Relaxed crystal structures

Li2ZnSiSe4 (I-42m), relaxed in r2SCAN+rVV10:
{"group": "I-42m", "cell": {"a": 5.472, "c": 11.783}, "sites": [["Zn", "2a", 0, 0, 0], ["Li", "4d", 0, 0.5, 0.25], ["Si", "2b", 0, 0, 0.5], ["Se", "8i", 0.2347, 0.2347, 0.3826]]}

Cu2MgSiS4 (I-42m), relaxed in r2SCAN+rVV10:
{"group": "I-42m", "cell": {"a": 5.378, "c": 10.174}, "sites": [["Mg", "2a", 0, 0, 0], ["Cu", "4d", 0, 0.5, 0.25], ["Si", "2b", 0, 0, 0.5], ["S", "8i", 0.2252, 0.2252, 0.3738]]}

MgAu2SiS4 (I-42m), relaxed in r2SCAN+rVV10:
{"group": "I-42m", "cell": {"a": 5.503, "c": 11.094}, "sites": [["Mg", "2a", 0, 0, 0], ["Au", "4d", 0, 0.5, 0.25], ["Si", "2b", 0, 0, 0.5], ["S", "8i", 0.2246, 0.2246, 0.389]]}

SrAg2SiS4 (I-42m), relaxed in r2SCAN+rVV10:
{"group": "I-42m", "cell": {"a": 6.757, "c": 7.548}, "sites": [["Sr", "2a", 0, 0, 0], ["Ag", "4d", 0, 0.5, 0.25], ["Si", "2b", 0, 0, 0.5], ["S", "8i", 0.1851, 0.1851, 0.3433]]}

SrCu2SiSe4 (I-42m), relaxed in r2SCAN:
{"group": "I-42m", "cell": {"a": 6.56, "c": 8.53}, "sites": [["Sr", "2a", 0, 0, 0], ["Cu", "4d", 0, 0.5, 0.25], ["Si", "2b", 0, 0, 0.5], ["Se", "8i", 0.1985, 0.1985, 0.3435]]}

CaCu2SiS4 (I-42m), relaxed in r2SCAN:
{"group": "I-42m", "cell": {"a": 5.876, "c": 9.074}, "sites": [["Ca", "2a", 0, 0, 0], ["Cu", "4d", 0, 0.5, 0.25], ["Si", "2b", 0, 0, 0.5], ["S", "8i", 0.2064, 0.2064, 0.3614]]}

CaCu2SiS4 (I-42m), relaxed in r2SCAN+rVV10:
{"group": "I-42m", "cell": {"a": 5.904, "c": 8.83}, "sites": [["Ca", "2a", 0, 0, 0], ["Cu", "4d", 0, 0.5, 0.25], ["Si", "2b", 0, 0, 0.5], ["S", "8i", 0.2062, 0.2062, 0.3594]]}

SrCu2SiS4 (I-42m), relaxed in r2SCAN:
{"group": "I-42m", "cell": {"a": 6.207, "c": 8.196}, "sites": [["Sr", "2a", 0, 0, 0], ["Cu", "4d", 0, 0.5, 0.25], ["Si", "2b", 0, 0, 0.5], ["S", "8i", 0.1954, 0.1954, 0.3468]]}

SrCu2SiS4 (I-42m), relaxed in r2SCAN+rVV10:
{"group": "I-42m", "cell": {"a": 6.211, "c": 8.049}, "sites": [["Sr", "2a", 0, 0, 0], ["Cu", "4d", 0, 0.5, 0.25], ["Si", "2b", 0, 0, 0.5], ["S", "8i", 0.1956, 0.1956, 0.3451]]}

BaCu2SiS4 (I-42m), relaxed in r2SCAN:
{"group": "I-42m", "cell": {"a": 6.3, "c": 8.377}, "sites": [["Ba", "2a", 0, 0, 0], ["Cu", "4d", 0, 0.5, 0.25], ["Si", "2b", 0, 0, 0.5], ["S", "8i", 0.19, 0.19, 0.3452]]}

SrAg2SiTe4 (I-42m), relaxed in r2SCAN:
{"group": "I-42m", "cell": {"a": 7.583, "c": 8.648}, "sites": [["Sr", "2a", 0, 0, 0], ["Ag", "4d", 0, 0.5, 0.25], ["Si", "2b", 0, 0, 0.5], ["Te", "8i", 0.1943, 0.1943, 0.3373]]}

BaAg2SiTe4 (I-42m), relaxed in r2SCAN+rVV10:
{"group": "I-42m", "cell": {"a": 7.567, "c": 8.794}, "sites": [["Ba", "2a", 0, 0, 0], ["Ag", "4d", 0, 0.5, 0.25], ["Si", "2b", 0, 0, 0.5], ["Te", "8i", 0.1943, 0.1943, 0.3403]]}
